Relaxed structures: Fm-3m Ag(111) on Fm-3m Li2O(111)

9 cells of Ag(111) on 7 of Li2O(111), with [01-1] along [2-31]; the film is strained by −1.4% and −1.4% in the plane and +1.2% along its normal. The learned potential PET-MAD placed the film on the substrate, for up to three pairs of terminations. DFT then relaxed up to 6 Å on each side of the interface, with the rest of the substrate held and the rest of the film rigid, and the same atoms of each slab alone.

The interface (Ag45Li98O49), relaxed in r2SCAN+rVV10:
192
Lattice="-1.6139 8.3859 0 -6.4555 -5.5906 0 0 0 43.2" pbc="T T F"
Li -6.454 -3.729 7.114
Li -4.84 -0.934 7.114
Li -1.612 -0.934 7.114
Li -6.454 1.861 7.114
Li -3.226 1.861 7.114
Li -4.84 4.656 7.114
Li -1.612 4.656 7.114
O -4.839 -2.797 7.741
O -6.453 -0.001 7.741
O -3.225 -0.001 7.741
O -8.067 2.794 7.741
O -4.839 2.794 7.741
O -1.611 2.794 7.741
O -3.225 5.589 7.741
Li -6.451 -1.863 8.4
Li -3.223 -1.863 8.4
Li -4.837 0.932 8.4
Li -1.61 0.932 8.4
Li -6.451 3.727 8.4
Li -3.223 3.727 8.4
Li -1.61 6.522 8.4
Li -4.841 -2.798 9.712
Li -6.455 -0.002 9.712
Li -3.227 -0.002 9.712
Li -4.841 2.793 9.712
Li -1.613 2.793 9.712
Li -3.227 5.588 9.712
Li -1.613 8.383 9.712
O -6.451 -1.864 10.369
O -3.223 -1.864 10.369
O -4.837 0.931 10.369
O -1.609 0.931 10.369
O -6.451 3.726 10.369
O -3.223 3.726 10.369
O -1.609 6.522 10.369
Li -6.454 -3.729 11.015
Li -4.84 -0.934 11.015
Li -1.613 -0.934 11.015
Li -6.454 1.862 11.015
Li -3.227 1.862 11.015
Li -4.84 4.657 11.015
Li -1.613 4.657 11.015
Li -6.455 -1.863 12.321
Li -3.228 -1.863 12.321
Li -4.842 0.932 12.321
Li -1.614 0.932 12.321
Li -6.455 3.727 12.321
Li -3.228 3.727 12.321
Li -1.614 6.522 12.321
O -6.455 -3.727 12.98
O -4.842 -0.932 12.98
O -1.614 -0.932 12.98
O -6.455 1.863 12.98
O -3.228 1.863 12.98
O -4.842 4.659 12.98
O -1.614 4.659 12.98
Li -4.842 -2.795 13.639
Li -6.455 0 13.639
Li -3.228 0 13.639
Li 0 0 13.639
Li -4.842 2.795 13.639
Li -1.614 2.795 13.639
Li -3.228 5.591 13.639
Li -6.455 -3.727 14.956
Li -4.842 -0.932 14.956
Li -1.614 -0.932 14.956
Li -6.455 1.863 14.956
Li -3.228 1.863 14.956
Li -4.842 4.659 14.956
Li -1.614 4.659 14.956
O -4.842 -2.795 15.615
O -6.455 0 15.615
O -3.228 0 15.615
O 0 0 15.615
O -4.842 2.795 15.615
O -1.614 2.795 15.615
O -3.228 5.591 15.615
Li -6.455 -1.863 16.274
Li -3.228 -1.863 16.274
Li -4.842 0.932 16.274
Li -1.614 0.932 16.274
Li -6.455 3.727 16.274
Li -3.228 3.727 16.274
Li -1.614 6.522 16.274
Li -4.842 -2.795 17.592
Li -6.455 0 17.592
Li -3.228 0 17.592
Li 0 0 17.592
Li -4.842 2.795 17.592
Li -1.614 2.795 17.592
Li -3.228 5.591 17.592
O -6.455 -1.863 18.251
O -3.228 -1.863 18.251
O -4.842 0.932 18.251
O -1.614 0.932 18.251
O -6.455 3.727 18.251
O -3.228 3.727 18.251
O -1.614 6.522 18.251
Li -6.455 -3.727 18.91
Li -4.842 -0.932 18.91
Li -1.614 -0.932 18.91
Li -6.455 1.863 18.91
Li -3.228 1.863 18.91
Li -4.842 4.659 18.91
Li -1.614 4.659 18.91
Li -6.454 -1.863 20.219
Li -3.226 -1.864 20.219
Li -4.842 0.933 20.219
Li -1.614 0.931 20.218
Li -6.455 3.729 20.219
Li -3.23 3.728 20.219
Li -1.615 6.521 20.219
O -6.455 -3.725 20.872
O -4.84 -0.932 20.873
O -1.613 -0.934 20.875
O -6.456 1.865 20.872
O -3.229 1.864 20.873
O -4.842 4.66 20.879
O -1.617 4.658 20.874
Li -4.838 -2.792 21.528
Li -6.455 0 21.526
Li -3.227 -0.001 21.523
Li -8.068 2.795 21.521
Li -4.846 2.798 21.529
Li -1.617 2.796 21.519
Li -3.229 5.587 21.532
Li -6.465 -3.728 22.844
Li -3.222 1.863 22.849
Li -4.84 -0.925 22.858
Li -1.61 -0.922 22.854
Li -6.465 1.864 22.856
Li -1.607 4.648 22.857
Li -4.847 4.658 22.87
O -4.838 -2.788 23.505
O -6.456 -0.002 23.483
O -3.221 0.003 23.493
O -0.005 0.002 23.488
O -4.851 2.801 23.501
O -1.617 2.791 23.488
O -3.228 5.583 23.518
Li -4.843 0.952 24.139
Li -1.621 6.501 24.148
Li -6.439 -1.876 24.151
Li -3.212 -1.849 24.157
Li -1.614 0.939 24.162
Li -6.484 3.735 24.156
Li -3.231 3.714 24.158
Ag -4.424 -2.324 26.626
Ag -5.39 3.28 26.647
Ag -3.301 5.219 26.582
Ag -6.531 -4.15 26.662
Ag -7.104 -1.319 26.727
Ag -2.251 -0.42 26.65
Ag -7.582 1.492 26.74
Ag -2.74 2.369 26.66
Ag -4.919 0.474 26.767
Ag -4.915 -3.854 29.033
Ag -2.777 -1.981 29.017
Ag -3.831 3.627 29.028
Ag -5.456 -1.063 29.075
Ag -0.626 -0.107 29.06
Ag -3.294 0.823 29.066
Ag -5.983 1.757 29.08
Ag -1.151 2.681 29.059
Ag -1.704 5.489 29.061
Ag -5.981 -2.559 31.413
Ag -3.829 -0.696 31.413
Ag -6.519 0.236 31.413
Ag -1.677 1.168 31.413
Ag -4.367 2.1 31.413
Ag -7.057 3.031 31.413
Ag -2.215 3.963 31.413
Ag -4.905 4.895 31.413
Ag -2.753 6.759 31.413
Ag -6.514 -4.114 33.791
Ag -4.362 -2.25 33.791
Ag -7.052 -1.318 33.791
Ag -2.211 -0.387 33.791
Ag -4.9 0.545 33.791
Ag -7.59 1.477 33.791
Ag -2.748 2.409 33.791
Ag -5.438 3.341 33.791
Ag -3.286 5.204 33.791
Ag -4.903 -3.802 36.181
Ag -2.751 -1.938 36.181
Ag -5.441 -1.006 36.181
Ag -0.599 -0.075 36.181
Ag -3.289 0.857 36.181
Ag -5.979 1.789 36.181
Ag -1.137 2.721 36.181
Ag -3.827 3.652 36.181
Ag -1.675 5.516 36.181

The strained slab of Fm-3m Ag(111) alone (Ag45), relaxed in r2SCAN+rVV10:
45
Lattice="-1.6139 8.3859 0 -6.4555 -5.5906 0 0 0 23.04" pbc="T T F"
Ag -7.608 1.446 6.75
Ag -6.533 -4.15 6.755
Ag -4.38 -2.286 6.753
Ag -7.069 -1.353 6.753
Ag -2.229 -0.42 6.753
Ag -4.918 0.511 6.751
Ag -2.767 2.376 6.753
Ag -5.456 3.308 6.751
Ag -3.302 5.171 6.753
Ag -4.915 -3.839 9.149
Ag -2.763 -1.974 9.149
Ag -5.452 -1.043 9.148
Ag -0.612 -0.111 9.148
Ag -3.302 0.822 9.147
Ag -5.992 1.752 9.147
Ag -1.149 2.684 9.149
Ag -3.84 3.616 9.147
Ag -1.687 5.479 9.148
Ag -5.992 -2.594 11.523
Ag -3.84 -0.73 11.523
Ag -6.53 0.201 11.523
Ag -1.688 1.133 11.523
Ag -4.378 2.065 11.523
Ag -7.068 2.997 11.523
Ag -2.226 3.928 11.523
Ag -4.916 4.86 11.523
Ag -2.764 6.724 11.523
Ag -6.525 -4.148 13.9
Ag -4.374 -2.285 13.9
Ag -7.063 -1.353 13.9
Ag -2.222 -0.421 13.9
Ag -4.912 0.51 13.9
Ag -7.601 1.442 13.9
Ag -2.76 2.374 13.9
Ag -5.449 3.306 13.9
Ag -3.298 5.169 13.9
Ag -4.914 -3.836 16.29
Ag -2.762 -1.973 16.29
Ag -5.452 -1.041 16.29
Ag -0.611 -0.109 16.29
Ag -3.3 0.822 16.29
Ag -5.99 1.754 16.29
Ag -1.149 2.686 16.29
Ag -3.838 3.618 16.29
Ag -1.687 5.481 16.29
